Relaxed structures from a DFT study of In on B's site beside a vacancy of N in free-standing monolayer h-BN

They can include metastable forms and reference structures, such as a clean host or a free molecule. Learned potentials proposed many of the starting structures, and made any amorphous part.

A slab (B80InN80, charge +1), relaxed in rev-vdW-DF2:
161
Lattice="22.5838 0 0 -11.2919 19.5581 0 0 0 16" pbc="T T F"
B 10.045 -0.001 7.322
B 12.539 0 7.329
N 10.043 1.451 7.315
N 12.541 1.451 7.327
B 11.292 2.18 7.321
N 11.292 3.63 7.346
B 0 17.377 7.349
N 0 18.829 7.316
B 7.554 -0.002 7.423
B 15.029 -0.001 7.44
N 7.547 1.45 7.414
N 15.035 1.451 7.445
B 8.797 2.18 7.359
B 13.786 2.18 7.386
N 8.79 3.629 7.376
N 13.793 3.63 7.41
B 7.544 4.358 7.446
B 10.042 4.358 7.371
B 12.541 4.358 7.39
N 10.04 5.806 7.412
N 12.544 5.806 7.434
B 11.292 6.533 7.444
N 0 14.474 7.442
B -1.252 15.2 7.431
B 1.252 15.2 7.421
N -1.251 16.65 7.378
N 1.251 16.65 7.373
B -2.5 17.376 7.396
B 2.5 17.377 7.392
N -2.496 18.828 7.361
N 2.496 18.829 7.368
B 6.311 2.181 7.523
N 6.29 3.629 7.52
B 15.038 4.358 7.494
N 7.535 5.804 7.466
N 15.047 5.804 7.521
B 6.287 6.529 7.53
B 8.79 6.533 7.452
B 13.793 6.532 7.494
N 6.279 7.973 7.539
N 8.786 7.979 7.497
N 11.292 7.981 7.502
N 13.797 7.979 7.54
B 7.535 8.703 7.53
B 10.04 8.707 7.526
B 12.543 8.706 7.549
N -1.253 12.3 7.544
N 1.253 12.3 7.526
N 3.762 12.304 7.534
B -2.507 13.027 7.535
B 0 13.026 7.503
B 2.507 13.027 7.504
N -2.505 14.475 7.483
N 2.505 14.475 7.459
N 5.011 14.478 7.545
B -3.756 15.2 7.509
B 3.757 15.2 7.483
N -3.753 16.65 7.469
N 3.753 16.651 7.457
B -4.998 17.373 7.548
B 4.998 17.374 7.544
N -4.984 18.827 7.522
N 4.984 18.828 7.535
B 16.271 2.181 7.564
N 16.292 3.629 7.572
B 5.05 4.358 7.627
N 5.03 5.799 7.603
B 16.295 6.53 7.593
N 3.768 7.964 7.629
N 16.304 7.973 7.604
B 5.026 8.695 7.575
B 15.048 8.702 7.586
B 17.557 8.695 7.638
N -5.021 10.139 7.627
N -2.509 10.129 7.638
N 0 10.125 7.631
N 2.509 10.128 7.597
N 5.02 10.139 7.565
N 7.532 10.149 7.565
N 15.052 10.148 7.62
N 10.039 10.154 7.592
N 12.544 10.154 7.614
B -6.276 10.867 7.628
B -3.764 10.859 7.615
B -1.255 10.855 7.605
B 1.255 10.854 7.585
B 3.764 10.859 7.564
B 6.276 10.867 7.569
B 8.786 10.878 7.607
B 11.291 10.88 7.644
B 13.797 10.877 7.646
N -6.272 12.313 7.638
N -3.761 12.304 7.58
N 6.273 12.314 7.585
B -5.015 13.03 7.599
B 5.015 13.031 7.552
N -5.01 14.478 7.581
B 6.261 15.2 7.632
N 5.066 1.45 7.668
N 17.516 1.45 7.705
B 17.532 4.359 7.682
N 17.552 5.8 7.665
B 3.781 6.525 7.671
B 18.802 6.525 7.725
N -3.769 7.965 7.686
N -1.255 7.952 7.745
N 1.256 7.951 7.723
B -2.513 8.686 7.692
B 0 8.683 7.703
B 2.513 8.686 7.651
N 8.785 12.326 7.673
N 11.291 12.329 7.732
N 13.798 12.325 7.707
B -7.526 13.038 7.692
B 7.526 13.039 7.651
N -7.52 14.486 7.732
N 7.521 14.487 7.702
B -6.261 15.199 7.659
N -6.25 16.648 7.667
N 6.25 16.649 7.656
B -6.209 19.552 7.671
B 6.208 19.552 7.695
B 3.854 2.187 7.843
N 3.794 3.628 7.785
N 18.789 3.628 7.831
N -2.522 5.793 7.829
N 2.521 5.792 7.789
B -1.262 6.515 7.831
B 1.262 6.515 7.809
B 10.039 13.054 7.758
B 12.544 13.053 7.774
B 8.77 15.207 7.844
B -7.489 17.362 7.836
B 7.488 17.362 7.837
B 18.728 2.187 7.881
B 2.555 4.365 7.882
B 20.028 4.365 7.918
N 0 5.773 7.901
N 10.037 14.505 7.874
N 12.546 14.504 7.885
B -8.77 15.206 7.86
N -7.439 18.819 7.858
N 7.438 18.82 7.875
B 0.001 4.35 8.04
B 11.291 15.236 7.983
N -8.751 16.651 7.968
N 8.751 16.651 7.964
N 2.615 1.445 8.11
N 19.969 1.444 8.139
N -1.278 3.623 8.097
N 1.279 3.623 8.078
B 1.471 2.248 8.221
B 21.114 2.248 8.241
N 11.292 16.691 8.19
B -9.989 17.374 8.225
B 9.989 17.373 8.228
B -8.638 19.512 8.156
B 8.638 19.511 8.177
N -9.817 18.787 8.46
N 9.818 18.784 8.474
In 0.001 0.555 8.685

A slab (B80InN80, net moment 1 μB), relaxed in rev-vdW-DF2:
161
Lattice="22.5838 0 0 -11.2919 19.5581 0 0 0 16" pbc="T T F"
B 10.035 0 7.032
B 12.549 0 7.03
N 12.551 1.45 7.047
N -1.257 16.661 7.029
N 1.256 16.661 7.03
B -2.514 17.384 7.047
B 0 17.385 7.021
B 2.514 17.384 7.046
N -2.513 18.835 7.041
N 0 18.835 7.018
N 2.513 18.834 7.038
B 7.522 -0.002 7.087
N 7.514 1.449 7.109
N 10.033 1.45 7.051
N 15.07 1.449 7.096
B 8.774 2.172 7.091
B 11.292 2.172 7.061
B 13.81 2.171 7.081
N 8.777 3.621 7.128
N 11.292 3.622 7.097
N 13.807 3.621 7.114
B 10.035 4.345 7.132
B 12.549 4.345 7.124
N -1.255 12.314 7.128
N 1.255 12.314 7.135
B -2.512 13.039 7.125
B 0 13.039 7.105
B 2.511 13.039 7.136
N -2.512 14.487 7.088
N 0 14.487 7.061
N 2.511 14.487 7.095
B -3.769 15.21 7.118
B -1.257 15.212 7.054
B 1.256 15.211 7.057
B 3.768 15.21 7.125
N -3.768 16.659 7.09
N 3.768 16.659 7.092
N -5.022 18.833 7.132
N 5.022 18.832 7.124
B 3.77 19.556 7.079
N 17.591 1.448 7.239
B 6.255 2.17 7.187
B 16.329 2.169 7.169
N 6.262 3.62 7.213
N 16.322 3.619 7.19
B 7.522 4.344 7.183
B 15.062 4.344 7.162
N 7.524 5.793 7.217
N 10.036 5.793 7.18
N 12.548 5.793 7.171
N 15.06 5.793 7.192
B 8.782 6.518 7.218
B 11.292 6.519 7.201
B 13.802 6.519 7.2
B 16.312 6.518 7.228
N 13.801 7.967 7.246
N 16.311 7.966 7.241
B -5.02 8.693 7.244
N -5.02 10.141 7.231
N -2.51 10.142 7.208
N 0 10.143 7.211
N 2.51 10.142 7.225
B -3.766 10.867 7.201
B -1.256 10.868 7.181
B 1.256 10.868 7.19
B 3.766 10.867 7.222
N -3.766 12.314 7.169
N 3.765 12.314 7.187
B -5.022 13.038 7.207
B 5.021 13.038 7.223
N -5.021 14.485 7.189
N 5.02 14.485 7.199
B -5.026 17.381 7.153
B 5.026 17.381 7.151
B -6.277 19.551 7.231
B 6.277 19.551 7.221
N 4.993 1.449 7.254
N 18.835 3.617 7.337
B 5.012 4.343 7.282
B 17.573 4.342 7.258
N 5.014 5.792 7.286
N 17.571 5.791 7.258
B -3.764 6.521 7.292
B 3.764 6.522 7.317
B 6.272 6.518 7.256
N -3.763 7.968 7.263
N -1.255 7.973 7.299
N 1.255 7.973 7.309
N 3.763 7.968 7.288
N 6.273 7.966 7.269
N 8.782 7.966 7.264
N 11.292 7.967 7.26
B -2.511 8.697 7.257
B 0 8.698 7.275
B 2.511 8.697 7.275
B 5.02 8.694 7.271
B 7.529 8.693 7.28
B 10.038 8.693 7.293
B 12.546 8.693 7.283
B 15.055 8.693 7.257
N 5.019 10.141 7.257
N 7.529 10.141 7.309
N 12.546 10.141 7.347
N 15.054 10.141 7.287
B -6.276 10.866 7.261
B 6.275 10.866 7.284
B 13.799 10.869 7.345
N -6.275 12.313 7.267
N 6.275 12.313 7.286
B -7.53 13.039 7.346
B -6.277 15.208 7.272
B 6.276 15.207 7.278
N -6.274 16.655 7.26
N 6.274 16.654 7.26
B 3.735 2.168 7.371
B 18.849 2.167 7.356
N 3.749 3.618 7.357
B -2.51 4.353 7.407
B 2.51 4.353 7.423
N -2.506 5.797 7.358
N 0 5.808 7.419
N 2.507 5.798 7.376
B -1.258 6.53 7.363
B 1.257 6.531 7.373
N 10.038 10.141 7.355
B 8.785 10.869 7.359
B 11.292 10.869 7.394
N 8.785 12.316 7.41
N 13.799 12.316 7.399
B 7.53 13.039 7.359
N -7.528 14.484 7.37
N 7.528 14.484 7.377
B -7.528 17.374 7.406
B 7.528 17.374 7.403
N -7.51 18.826 7.364
N 7.51 18.825 7.356
N 2.459 1.442 7.533
N 20.125 1.441 7.523
N -1.243 3.631 7.518
N 1.243 3.631 7.526
B 0 4.375 7.495
N 11.292 12.315 7.478
B 10.039 13.046 7.497
B 12.544 13.046 7.493
B -8.781 15.21 7.515
B 8.78 15.21 7.517
B -1.236 2.208 7.599
B 1.236 2.209 7.605
N 10.039 14.491 7.595
N 12.545 14.491 7.594
N 8.772 16.65 7.58
N -8.772 16.65 7.581
B 11.292 15.231 7.707
B -8.747 19.516 7.67
B 8.746 19.516 7.662
N 11.292 16.671 7.914
B -10.003 17.388 7.897
B 10.002 17.388 7.895
N -9.863 18.792 8.115
N 9.861 18.792 8.111
In -0.002 0.487 8.982

A slab (B80InN80, charge -1), relaxed in rev-vdW-DF2:
161
Lattice="22.5838 0 0 -11.2919 19.5581 0 0 0 16" pbc="T T F"
B 10.028 0 6.916
B 12.555 0 6.9
B 15.083 -0.001 6.909
N 10.027 1.449 6.936
N 12.557 1.449 6.928
N 15.091 1.449 6.943
B 11.292 2.167 6.949
N 1.256 12.324 6.938
B 0 13.049 6.941
B 2.514 13.047 6.928
N 0 14.496 6.915
N 2.514 14.494 6.903
B -1.258 15.219 6.929
B 1.259 15.219 6.895
B 3.775 15.218 6.915
N -1.258 16.667 6.91
N 1.259 16.668 6.88
N 3.775 16.665 6.894
B -2.521 17.389 6.93
B 0 17.39 6.891
B 2.521 17.389 6.881
B 5.041 17.388 6.931
N -2.522 18.838 6.923
N 0 18.838 6.895
N 2.523 18.838 6.886
N 5.043 18.837 6.915
B -3.79 19.556 6.948
N 4.946 1.447 7.032
N 7.493 1.448 6.962
N 17.637 1.448 7.01
B 6.215 2.161 6.999
B 8.757 2.165 6.961
B 13.827 2.166 6.954
B 16.369 2.162 6.99
N 6.242 3.613 7.01
N 8.767 3.615 6.989
N 11.292 3.616 6.988
N 13.817 3.615 6.998
N 16.341 3.614 7.026
B 4.982 4.33 7.033
B 7.504 4.334 7.008
B 10.029 4.336 7.006
B 12.555 4.336 7.015
B 15.079 4.334 7.031
N 5.001 5.786 7.028
N 7.516 5.785 7.026
N 10.033 5.785 7.044
B 3.752 6.518 7.033
B 6.259 6.509 7.027
B 8.774 6.509 7.049
N 1.256 7.987 7.026
N 3.76 7.971 7.01
N 6.268 7.962 7.03
B 0 8.708 7.026
B 2.51 8.703 7.003
B 5.016 8.692 7.012
N 5.019 10.142 7
N -2.51 10.152 7.042
N 0 10.156 6.994
N 2.511 10.152 6.974
B -1.256 10.877 7.004
B 1.256 10.877 6.967
B 3.767 10.872 6.973
B 6.275 10.866 7.037
N -3.766 12.32 7.049
N -1.255 12.325 6.977
N 3.767 12.32 6.951
N 6.276 12.313 7.035
B -2.513 13.047 6.999
B 5.026 13.044 6.98
N -2.513 14.494 6.971
N 5.026 14.49 6.962
B -3.773 15.217 7.001
B 6.286 15.215 7.029
N -3.774 16.664 6.97
N 6.287 16.659 7.009
B -5.04 17.386 7.007
N -5.042 18.835 6.973
B -6.317 19.55 7.028
B 6.318 19.552 6.982
B 3.65 2.152 7.088
B 18.933 2.153 7.081
N 3.72 3.61 7.064
N 18.863 3.611 7.081
B -2.479 4.343 7.119
B 2.479 4.343 7.097
B 17.601 4.331 7.062
B 0 4.391 7.138
N -2.497 5.802 7.1
N 0 5.831 7.096
N 2.497 5.801 7.063
N 12.551 5.785 7.061
N 15.068 5.785 7.071
N 17.582 5.786 7.082
B -3.751 6.518 7.09
B -1.254 6.54 7.087
B 1.255 6.539 7.064
B 11.292 6.509 7.075
B 13.81 6.509 7.088
B 16.325 6.509 7.089
N -3.759 7.971 7.085
N -1.255 7.987 7.057
N 8.779 7.959 7.079
N 11.292 7.958 7.122
N 13.805 7.959 7.131
N 16.317 7.962 7.113
B -5.015 8.692 7.102
B -2.51 8.704 7.062
B 7.524 8.687 7.062
B 10.036 8.686 7.124
B 15.06 8.687 7.138
N -5.017 10.142 7.104
N 7.528 10.136 7.078
B -6.274 10.866 7.141
B -3.766 10.873 7.066
B 8.783 10.865 7.144
N -6.274 12.312 7.146
B -5.024 13.043 7.088
B 7.533 13.041 7.114
N -5.023 14.489 7.067
N 7.532 14.483 7.123
B -6.284 15.214 7.126
N -6.285 16.659 7.095
B 7.552 17.385 7.134
N -7.549 18.831 7.13
N 7.549 18.832 7.078
N 2.358 1.442 7.189
N 20.225 1.443 7.175
B -1.056 2.186 7.207
B 1.055 2.186 7.208
N -1.221 3.638 7.161
N 1.221 3.637 7.152
B 12.548 8.685 7.154
N 10.037 10.133 7.17
N 12.547 10.133 7.205
N 15.057 10.136 7.167
B 11.291 10.863 7.226
B 13.801 10.864 7.211
N 8.784 12.311 7.182
B 15.052 13.04 7.207
N -7.531 14.482 7.215
B -7.552 17.384 7.2
N 11.291 12.307 7.297
N 13.8 12.31 7.253
B 10.039 13.045 7.287
B 12.543 13.044 7.323
B 8.787 15.215 7.269
B 13.796 15.215 7.332
N 8.784 16.649 7.313
N 10.037 14.484 7.374
N 12.544 14.483 7.409
N -8.785 16.648 7.368
B -8.828 19.525 7.394
B 8.824 19.524 7.366
B 11.289 15.233 7.503
N 11.288 16.659 7.702
B -10.02 17.407 7.676
B 10.012 17.406 7.652
N -9.918 18.801 7.878
N 9.907 18.799 7.861
In -0.013 0.428 9.12
